Relaxed structures from a DFT study of F on O's site in amorphous In-Ga oxide (In:Ga = 1:5)

They can include metastable forms and reference structures, such as a clean host or a free molecule. Learned potentials proposed many of the starting structures, and made any amorphous part.

A periodic cell (FGa60In12O107, charge +1), relaxed in r2SCAN:
180
Lattice="12.9607 0 0 0 12.9607 0 0 0 12.9607" pbc="T T T"
O 4.956 11.761 0.129
O 12.925 2.262 0.216
Ga 5.469 0.858 0.277
O 3.229 5.015 0.394
Ga 12.056 3.89 0.497
O 10.578 9.899 0.524
Ga 4.516 6.314 0.808
O 7.854 10.728 0.885
Ga 3.095 12.227 0.909
O 10.817 6.746 1.01
Ga 8.573 12.679 0.973
O 2.489 2.566 1.143
O 5.197 2.817 1.053
O 0.656 4.907 1.102
Ga 11.511 11.814 1.112
O 7.896 7.311 1.153
O 3.413 7.753 1.181
Ga 9.439 2.965 1.268
O 7.989 4.114 1.336
O 0.964 7.97 1.291
O 5.575 9.34 1.333
In 12.022 8.602 1.39
Ga 6.158 11.156 1.575
O 4.297 0.464 1.732
O 2.624 10.553 1.735
Ga 0.542 1.464 1.787
O 6.863 12.931 1.843
O 8.837 1.422 1.912
O 5.784 5.637 1.998
O 12.612 10.603 1.998
O 1.644 12.93 1.963
Ga 6.3 3.886 2.103
O 10.847 4 2.079
O 11.951 0.459 2.178
Ga 1.894 4.054 2.167
O 9.899 11.832 2.212
In 9.286 9.802 2.317
Ga 3.789 2.087 2.423
Ga 4.098 9.549 2.36
Ga 10.376 5.823 2.511
Ga 1.133 11.313 2.738
Ga 1.966 7.613 2.767
Ga 7.324 7.157 2.917
O 0.622 2.907 3.051
O 3.618 3.837 3.133
O 5.042 11.098 3.104
F 2.254 5.789 3.176
O 10.864 8.534 3.173
Ga 7.48 1.055 3.286
O 7.717 9.017 3.374
O 6.555 2.749 3.585
O 8.828 6.102 3.551
O 3.361 8.51 3.64
In 10.771 0.099 3.828
O 11.71 5.812 3.772
O 3.599 1.242 4.106
O 0.744 7.731 4.13
In 11.956 3.677 4.215
O 6.017 7.137 4.227
Ga 4.634 12.563 4.186
O 8.888 0.753 4.404
Ga 11.764 7.556 4.533
O 0.825 11.369 4.541
Ga 3.673 4.954 4.586
O 6.281 0.332 4.722
O 9.958 3.816 4.977
Ga 7.127 9.424 5.081
O 11.495 1.593 5.183
O 10.868 11.417 5.172
Ga 9.488 5.54 5.279
Ga 4.063 8.217 5.332
Ga 6.082 2.944 5.388
O 5.34 4.671 5.527
O 3.493 6.455 5.635
Ga 12.429 10.547 5.598
O 7.918 10.968 5.644
O 3.795 11.789 5.583
Ga 3.133 2.146 5.662
O 2.571 3.903 5.708
Ga 6.686 6.583 5.806
O 5.396 9.419 5.751
Ga 1.257 7.919 5.93
O 12.417 8.742 5.947
In 9.343 1.99 5.991
O 10.62 6.825 5.952
O 7.9 8.012 6.014
O 12.824 3.763 6.17
Ga 7.082 12.528 6.236
In 1.913 12.152 6.276
O 7.979 5.417 6.404
O 2.673 8.959 6.365
O 4.819 2.102 6.484
O 7.454 2.724 6.595
Ga 9.614 11.46 6.593
O 2.03 1.218 6.727
O 0.636 6.41 6.81
Ga 12.119 2.222 6.856
O 8.682 0.098 6.987
Ga 1.324 4.67 7.02
O 0.333 11.074 7.139
Ga 4.457 5.495 7.217
O 5.597 6.936 7.263
O 9.81 9.698 7.323
In 4.426 10.591 7.277
Ga 8.72 8.29 7.596
O 5.914 12.14 7.643
O 10.465 2.483 7.663
Ga 7.51 4.202 7.718
In 11.723 7.009 7.742
O 12.873 1.029 8.001
O 10.89 11.773 8.04
O 2.934 5.172 8.141
O 2.725 11.429 8.155
Ga 5.03 2.516 8.293
O 5.706 4.27 8.26
Ga 1.604 1.733 8.543
O 0.98 3.587 8.608
O 9.67 7.078 8.617
Ga 1.278 10.383 8.601
O 7.431 8.992 8.749
O 12.144 8.817 8.823
Ga 10.878 10.102 8.792
Ga 5.927 7.828 8.908
O 4.703 9.283 8.885
O 3.362 2.442 9.004
O 8.803 4.273 9.019
Ga 12.129 12.687 9.004
O 1.796 8.761 9.311
O 6.158 1.621 9.44
Ga 10.007 2.8 9.4
Ga 6.157 12.712 9.383
O 12.47 6.087 9.491
Ga 2.807 4.134 9.692
O 6.959 6.401 9.744
Ga 8.745 6.001 9.779
O 4.488 6.901 9.868
O 0.185 11.332 9.858
Ga 3.461 8.43 9.992
O 7.728 11.933 10.039
O 1.577 0.818 10.119
Ga 12.8 4.379 10.133
O 10.914 0.4 10.199
O 8.74 1.801 10.309
O 11.591 3.022 10.265
Ga 7.85 10.003 10.263
O 9.882 10.405 10.338
O 4.598 12.237 10.322
In 0.217 7.951 10.478
Ga 5.537 5.521 10.721
Ga 9.159 12.934 10.698
Ga 3.145 0.419 10.88
Ga 7.096 2.391 10.981
O 4.194 4.229 10.974
O 1.515 4.279 11.037
O 6.231 9.855 11.232
O 6.831 4.162 11.41
O 9.273 5.799 11.529
O 8.469 8.647 11.519
Ga 4.686 10.783 11.512
O 11.41 7.982 11.63
O 3.514 9.338 11.646
O 1.751 7.091 11.707
Ga 0.715 11.383 11.673
Ga 10.143 9.306 11.807
In 11.513 1.346 11.941
O 4.072 1.54 12.025
O 12.234 5.111 11.996
O 0.725 9.592 12.066
O 2.422 12.088 12.116
O 6.952 1.078 12.242
Ga 10.89 6.319 12.18
O 5.782 6.58 12.374
Ga 1.493 5.454 12.491
O 12.393 12.366 12.546
O 9.663 12.854 12.485
O 10.417 2.997 12.716
Ga 3.789 3.291 12.667
Ga 2.147 8.585 12.837
In 6.864 8.663 12.848
In 7.655 5.566 12.859

A periodic cell (FGa60In12O107, charge +1), relaxed in HSE06:
180
Lattice="12.9607 0 0 0 12.9607 0 0 0 12.9607" pbc="T T T"
O 4.95 11.771 0.13
O 12.888 2.243 0.22
Ga 5.461 0.875 0.279
O 3.207 5.002 0.374
Ga 12.037 3.88 0.477
O 10.592 9.884 0.544
Ga 4.492 6.292 0.815
O 7.877 10.778 0.931
Ga 3.088 12.235 0.911
O 5.17 2.808 1.047
O 10.83 6.767 1.008
Ga 8.586 12.678 0.99
O 2.462 2.559 1.143
O 0.641 4.893 1.079
O 7.856 7.277 1.152
O 3.415 7.754 1.156
Ga 11.546 11.82 1.152
Ga 9.425 2.969 1.262
O 7.961 4.096 1.322
O 0.972 7.996 1.302
O 5.587 9.368 1.328
In 12.034 8.608 1.415
Ga 6.165 11.185 1.565
O 4.285 0.467 1.723
O 6.856 0.009 1.831
Ga 0.536 1.471 1.789
O 2.641 10.579 1.766
O 8.853 1.422 1.918
O 10.833 4.013 2.05
O 5.723 5.595 2.002
O 12.639 10.601 2.015
O 1.64 12.94 1.966
Ga 6.276 3.871 2.096
O 11.971 0.449 2.216
Ga 1.872 4.051 2.155
O 9.931 11.839 2.223
In 9.307 9.828 2.323
Ga 3.758 2.074 2.419
Ga 4.117 9.576 2.364
Ga 10.414 5.824 2.502
Ga 1.978 7.625 2.766
Ga 1.149 11.329 2.756
Ga 7.392 7.173 2.936
O 0.598 2.919 3.044
O 3.572 3.816 3.133
F 2.268 5.799 3.139
O 5.065 11.115 3.102
O 10.879 8.54 3.18
Ga 7.486 1.063 3.283
O 7.769 9.02 3.389
O 8.876 6.109 3.545
O 6.549 2.741 3.577
O 3.388 8.506 3.619
In 10.776 0.106 3.847
O 11.732 5.807 3.769
O 3.609 1.234 4.11
O 0.759 7.718 4.132
In 11.968 3.684 4.231
O 6.079 7.119 4.216
Ga 4.653 12.565 4.197
O 8.897 0.768 4.398
Ga 11.777 7.555 4.533
Ga 3.67 4.937 4.575
O 0.844 11.377 4.554
O 6.299 0.327 4.729
O 9.982 3.82 4.977
Ga 7.144 9.423 5.086
O 11.493 1.597 5.191
O 10.886 11.43 5.187
Ga 9.508 5.541 5.273
Ga 4.051 8.218 5.324
Ga 6.081 2.933 5.38
O 5.327 4.645 5.513
O 3.522 6.446 5.611
Ga 12.447 10.561 5.608
O 3.814 11.777 5.583
Ga 3.136 2.138 5.666
O 2.577 3.895 5.715
O 5.404 9.397 5.741
O 7.927 10.965 5.652
Ga 6.705 6.602 5.815
Ga 1.246 7.916 5.932
O 12.427 8.755 5.929
In 9.351 1.996 5.982
O 10.65 6.81 5.952
O 7.906 8.026 6.043
O 12.836 3.754 6.17
Ga 7.099 12.525 6.24
O 2.67 8.944 6.35
In 1.94 12.141 6.279
O 7.987 5.412 6.377
O 4.825 2.089 6.476
O 7.466 2.728 6.57
Ga 9.629 11.46 6.601
O 2.034 1.201 6.723
O 0.633 6.412 6.815
Ga 12.113 2.225 6.861
O 8.7 0.097 6.974
Ga 1.329 4.673 7.019
O 0.36 11.078 7.141
Ga 4.464 5.476 7.186
O 5.609 6.911 7.267
O 9.799 9.709 7.348
In 4.452 10.587 7.269
Ga 8.713 8.305 7.629
O 5.934 12.125 7.647
O 10.457 2.49 7.655
Ga 7.514 4.203 7.692
In 11.716 7.002 7.75
O 12.869 1.043 8.012
O 10.911 11.761 8.048
O 2.946 5.18 8.127
O 2.751 11.412 8.141
O 5.715 4.255 8.228
Ga 5.03 2.514 8.28
Ga 1.61 1.738 8.533
O 0.985 3.594 8.601
O 9.655 7.062 8.613
Ga 1.292 10.406 8.613
O 12.127 8.804 8.822
O 7.428 8.978 8.791
Ga 10.876 10.1 8.809
Ga 5.92 7.814 8.909
O 4.704 9.269 8.86
O 3.361 2.468 8.973
O 8.792 4.277 9.006
Ga 12.125 12.699 9.013
O 1.787 8.779 9.319
O 6.142 1.611 9.43
Ga 9.997 2.81 9.39
Ga 6.149 12.704 9.388
O 12.468 6.089 9.485
Ga 2.802 4.143 9.676
Ga 8.729 5.993 9.781
O 6.946 6.395 9.754
O 4.484 6.917 9.886
O 0.193 11.348 9.863
Ga 3.459 8.448 9.978
O 1.607 0.812 10.093
Ga 12.789 4.38 10.123
O 7.719 11.931 10.054
O 10.902 0.397 10.208
O 8.723 1.811 10.287
O 11.574 3.034 10.253
Ga 7.844 10.001 10.297
O 9.873 10.381 10.347
O 4.595 12.226 10.33
In 0.207 7.953 10.471
Ga 5.521 5.526 10.729
Ga 9.134 12.957 10.701
Ga 3.144 0.404 10.89
Ga 7.079 2.395 10.963
O 4.181 4.232 10.967
O 1.502 4.289 11.016
O 6.22 9.846 11.255
O 6.819 4.163 11.4
O 9.254 5.818 11.537
Ga 4.685 10.781 11.528
O 11.391 7.979 11.601
O 8.452 8.679 11.578
O 3.502 9.345 11.633
O 1.714 7.086 11.71
Ga 0.702 11.377 11.684
Ga 10.14 9.304 11.83
In 11.476 1.327 11.957
O 4.052 1.54 12.025
O 12.206 5.106 11.99
O 0.725 9.588 12.059
O 2.404 12.092 12.128
O 6.923 1.095 12.221
Ga 10.88 6.329 12.181
O 5.771 6.565 12.386
Ga 1.479 5.444 12.477
O 9.637 12.886 12.479
O 12.374 12.354 12.557
O 10.399 2.983 12.712
Ga 3.774 3.286 12.66
Ga 2.142 8.57 12.824
In 6.815 8.611 12.844
In 7.641 5.544 12.856

A periodic cell (FGa60In12O107, charge -1), relaxed in r2SCAN:
180
Lattice="12.9607 0 0 0 12.9607 0 0 0 12.9607" pbc="T T T"
O 4.917 11.815 0.148
O 12.864 2.24 0.223
O 3.288 5.028 0.297
Ga 5.471 1.026 0.376
Ga 11.957 3.859 0.512
O 10.595 9.827 0.522
Ga 4.487 6.372 0.824
O 7.889 10.842 0.912
Ga 3.116 12.294 0.918
O 5.168 2.945 1.013
O 10.822 6.772 1.028
O 3.547 7.972 0.974
Ga 8.62 12.667 1.024
O 0.554 4.897 1.122
O 7.928 7.343 1.141
Ga 11.565 11.753 1.164
Ga 9.316 2.952 1.268
O 1.049 7.952 1.318
O 7.823 4.007 1.376
In 12.075 8.547 1.395
O 5.706 9.383 1.366
Ga 6.175 11.234 1.541
O 2.222 2.64 1.637
O 2.627 10.579 1.645
O 6.852 0.085 1.822
O 4.261 0.609 1.757
Ga 0.547 1.472 1.806
O 5.911 5.744 1.916
O 1.634 12.909 1.944
O 8.989 1.353 2.017
O 10.674 4.07 2.018
O 12.666 10.52 2
O 12.001 0.355 2.212
Ga 4.111 9.578 2.224
O 9.948 11.754 2.231
Ga 6.103 3.928 2.344
In 9.275 9.729 2.258
Ga 10.275 5.859 2.512
Ga 3.7 2.179 2.577
Ga 1.425 4.108 2.574
F 3.382 6.203 2.685
Ga 1.175 11.291 2.715
Ga 2.086 7.589 2.76
Ga 7.232 7.153 2.88
O 4.987 11.169 3.007
O 0.13 2.827 3.08
O 10.927 8.479 3.185
Ga 7.505 1.047 3.336
O 7.753 8.971 3.379
O 4.448 3.662 3.535
O 8.741 6.118 3.591
O 3.339 8.676 3.595
O 6.85 2.788 3.693
In 10.745 0.092 3.822
O 11.588 5.75 3.801
O 0.887 7.305 4.102
O 3.45 1.164 4.171
Ga 3.034 4.84 4.207
Ga 4.579 12.548 4.176
In 11.72 3.643 4.331
O 5.96 7.203 4.278
O 8.856 0.633 4.485
Ga 11.83 7.471 4.521
O 0.833 11.343 4.514
O 6.241 0.268 4.703
O 9.806 3.828 5.086
Ga 4.232 8.089 5.147
Ga 7.155 9.389 5.076
O 10.878 11.387 5.169
O 11.357 1.553 5.271
Ga 9.443 5.597 5.33
Ga 6.065 3.089 5.364
O 3.367 6.329 5.383
Ga 12.438 10.482 5.532
O 5.408 9.475 5.622
O 7.944 10.935 5.64
O 3.724 11.755 5.551
Ga 3.192 2.098 5.743
O 2.629 3.851 5.83
O 5.594 4.822 5.78
O 12.602 8.672 5.793
Ga 6.639 6.49 5.85
Ga 1.441 7.717 5.857
O 10.647 6.847 5.971
O 7.852 7.974 6.045
In 9.239 1.931 6.069
O 12.77 3.708 6.215
Ga 7.039 12.467 6.22
O 2.844 8.768 6.31
In 1.859 12.139 6.282
O 4.874 2.172 6.5
O 7.422 2.775 6.649
O 8.068 5.54 6.597
Ga 9.608 11.439 6.579
O 2.063 1.174 6.793
O 0.634 6.348 6.816
Ga 12.05 2.174 6.908
Ga 4.26 5.529 6.938
O 8.613 0.039 7.043
Ga 1.285 4.602 7.042
O 0.268 11.027 7.104
O 5.396 7.026 7.16
In 4.341 10.485 7.159
O 9.844 9.652 7.288
Ga 8.725 8.261 7.599
O 5.846 12.08 7.605
O 10.411 2.428 7.717
In 11.755 7.012 7.745
Ga 7.493 4.24 7.778
O 12.866 0.99 8.011
O 2.909 5.214 8.112
O 2.657 11.315 8.109
O 10.848 11.763 8.056
Ga 5.051 2.593 8.32
O 5.766 4.297 8.489
Ga 1.599 1.718 8.562
O 0.984 3.57 8.646
Ga 1.183 10.308 8.576
O 9.722 7.132 8.68
O 7.423 9.009 8.72
Ga 5.887 7.848 8.798
O 12.191 8.845 8.795
Ga 10.859 10.079 8.784
O 4.72 9.344 8.853
O 3.36 2.456 9.001
Ga 12.091 12.672 9.024
O 8.836 4.303 9.073
O 1.778 8.703 9.29
Ga 6.104 12.691 9.322
O 6.132 1.591 9.428
Ga 9.989 2.824 9.444
O 12.478 6.069 9.489
Ga 2.756 4.157 9.648
O 6.989 6.447 9.621
Ga 8.762 6.035 9.807
O 4.516 6.97 9.856
Ga 3.477 8.488 9.934
O 0.172 11.326 9.856
O 7.686 11.932 10.021
O 1.557 0.83 10.14
O 10.882 0.378 10.217
Ga 12.765 4.378 10.208
O 8.707 1.798 10.295
O 11.593 2.987 10.273
Ga 7.801 10.008 10.255
O 9.867 10.381 10.326
O 4.561 12.303 10.329
Ga 5.587 5.504 10.522
In 0.212 7.904 10.492
Ga 9.11 12.938 10.684
O 4.203 4.286 10.846
Ga 3.129 0.491 10.917
Ga 7.063 2.396 10.939
O 1.5 4.305 11.054
O 6.19 9.9 11.248
O 6.781 4.163 11.382
O 8.418 8.68 11.517
O 3.447 9.44 11.548
Ga 4.653 10.853 11.513
O 9.17 5.828 11.593
O 11.354 7.939 11.568
Ga 0.722 11.383 11.671
O 1.695 7.061 11.764
Ga 10.114 9.283 11.8
In 11.447 1.289 11.993
O 12.123 5.071 11.998
O 3.972 1.645 12.101
O 0.692 9.581 12.063
O 2.405 12.138 12.123
O 6.885 1.144 12.239
Ga 10.814 6.31 12.209
O 5.769 6.581 12.321
Ga 4.011 3.458 12.525
O 9.612 12.882 12.47
Ga 1.523 5.405 12.573
O 12.356 12.305 12.55
O 10.329 2.937 12.723
Ga 2.154 8.615 12.791
In 6.757 8.551 12.769
In 7.533 5.496 12.951

A periodic cell (FGa60In12O107, charge -1), relaxed in HSE06:
180
Lattice="12.9607 0 0 0 12.9607 0 0 0 12.9607" pbc="T T T"
O 12.835 2.222 0.23
O 4.906 11.814 0.152
O 3.296 5.021 0.262
Ga 5.469 1.049 0.372
Ga 11.944 3.85 0.493
O 10.598 9.819 0.547
Ga 4.475 6.367 0.824
O 3.566 7.986 0.94
Ga 3.11 12.3 0.924
O 5.171 2.953 0.98
O 10.831 6.8 1.03
O 7.898 10.875 0.963
Ga 8.622 12.681 1.036
O 0.555 4.886 1.09
O 7.898 7.312 1.135
Ga 11.581 11.758 1.195
Ga 9.302 2.961 1.251
O 1.054 7.982 1.333
O 7.804 4.004 1.366
In 12.079 8.556 1.421
O 5.718 9.402 1.363
Ga 6.17 11.256 1.541
O 4.248 0.627 1.733
O 2.188 2.626 1.671
O 2.633 10.596 1.667
O 6.839 0.112 1.818
Ga 0.533 1.477 1.817
O 5.881 5.735 1.92
O 8.976 1.366 2.005
O 10.653 4.1 1.961
O 12.679 10.524 2.017
O 1.628 12.914 1.95
Ga 4.116 9.58 2.206
O 9.965 11.767 2.244
O 12.013 0.347 2.252
Ga 6.075 3.924 2.332
In 9.286 9.76 2.277
Ga 10.291 5.864 2.503
Ga 3.672 2.164 2.585
Ga 1.396 4.115 2.564
F 3.323 6.2 2.637
Ga 1.183 11.304 2.728
Ga 2.069 7.602 2.776
Ga 7.255 7.146 2.884
O 4.986 11.181 3.001
O 0.08 2.855 3.061
O 10.938 8.489 3.197
Ga 7.505 1.06 3.331
O 7.788 8.96 3.385
O 4.419 3.656 3.501
O 8.765 6.12 3.586
O 3.358 8.661 3.573
O 6.82 2.785 3.687
In 10.754 0.093 3.847
O 11.59 5.748 3.8
O 0.879 7.31 4.114
O 3.471 1.15 4.181
Ga 3.024 4.829 4.198
Ga 4.602 12.54 4.192
O 5.992 7.203 4.277
In 11.736 3.656 4.366
O 8.87 0.662 4.468
Ga 11.826 7.473 4.528
O 0.853 11.348 4.527
O 6.264 0.251 4.709
O 9.823 3.83 5.087
Ga 4.227 8.083 5.137
Ga 7.165 9.368 5.076
O 10.896 11.391 5.184
O 11.363 1.552 5.284
Ga 9.453 5.597 5.322
Ga 6.082 3.086 5.372
O 3.393 6.313 5.355
Ga 12.458 10.495 5.546
O 5.413 9.455 5.618
O 7.953 10.917 5.641
O 3.744 11.745 5.561
Ga 3.199 2.092 5.747
O 2.619 3.838 5.817
O 5.599 4.813 5.768
O 12.603 8.685 5.788
Ga 6.643 6.485 5.852
Ga 1.416 7.73 5.868
O 10.667 6.83 5.976
In 9.251 1.93 6.064
O 7.851 7.971 6.07
O 12.772 3.701 6.229
Ga 7.059 12.448 6.221
O 2.843 8.748 6.292
In 1.887 12.13 6.286
O 4.882 2.172 6.492
O 7.441 2.771 6.639
O 8.07 5.525 6.573
Ga 9.622 11.425 6.585
O 2.065 1.162 6.786
O 0.628 6.349 6.82
Ga 12.047 2.171 6.922
Ga 4.264 5.525 6.914
O 8.636 0.027 7.019
Ga 1.289 4.606 7.038
O 0.301 11.029 7.11
O 5.404 7.007 7.163
In 4.367 10.481 7.154
O 9.83 9.653 7.312
Ga 8.714 8.266 7.623
O 5.871 12.065 7.609
O 10.405 2.425 7.716
Ga 7.504 4.237 7.766
In 11.746 7.001 7.759
O 12.867 0.997 8.026
O 2.916 5.215 8.087
O 2.687 11.306 8.098
O 10.873 11.744 8.061
Ga 5.058 2.592 8.312
O 5.785 4.281 8.467
Ga 1.61 1.721 8.553
O 0.994 3.573 8.637
Ga 1.207 10.336 8.593
O 9.707 7.112 8.675
Ga 5.882 7.838 8.798
O 12.172 8.825 8.802
O 7.421 8.994 8.756
O 4.72 9.332 8.832
Ga 10.856 10.07 8.8
O 3.363 2.478 8.965
Ga 12.088 12.676 9.032
O 8.835 4.303 9.069
O 1.77 8.721 9.299
Ga 6.102 12.681 9.327
O 6.124 1.58 9.422
Ga 9.986 2.827 9.442
O 12.479 6.073 9.488
Ga 2.75 4.162 9.624
O 6.981 6.439 9.625
Ga 8.752 6.025 9.813
O 4.513 6.985 9.867
Ga 3.475 8.503 9.925
O 0.185 11.34 9.865
O 7.683 11.927 10.033
O 1.592 0.827 10.119
O 10.876 0.371 10.228
Ga 12.754 4.385 10.209
O 8.699 1.802 10.282
O 11.589 2.995 10.258
Ga 7.799 10.005 10.281
O 9.864 10.361 10.336
O 4.564 12.291 10.338
Ga 5.581 5.519 10.531
In 0.203 7.909 10.49
Ga 9.094 12.951 10.692
O 4.2 4.296 10.815
Ga 3.137 0.479 10.927
Ga 7.054 2.394 10.927
O 1.494 4.321 11.031
O 6.184 9.889 11.265
O 6.766 4.157 11.38
O 3.435 9.454 11.533
Ga 4.657 10.848 11.527
O 9.157 5.843 11.601
O 11.343 7.942 11.556
O 8.41 8.712 11.567
Ga 0.716 11.383 11.685
O 1.666 7.063 11.772
Ga 10.116 9.286 11.822
In 11.426 1.269 12.006
O 12.087 5.064 11.991
O 3.975 1.656 12.082
O 0.695 9.583 12.06
O 2.39 12.151 12.137
O 6.869 1.144 12.221
Ga 10.805 6.323 12.217
O 5.767 6.569 12.323
Ga 4.042 3.467 12.488
O 9.595 12.888 12.47
Ga 1.534 5.397 12.557
O 12.343 12.296 12.566
O 10.316 2.91 12.711
In 6.736 8.53 12.777
Ga 2.151 8.609 12.783
In 7.521 5.484 12.947
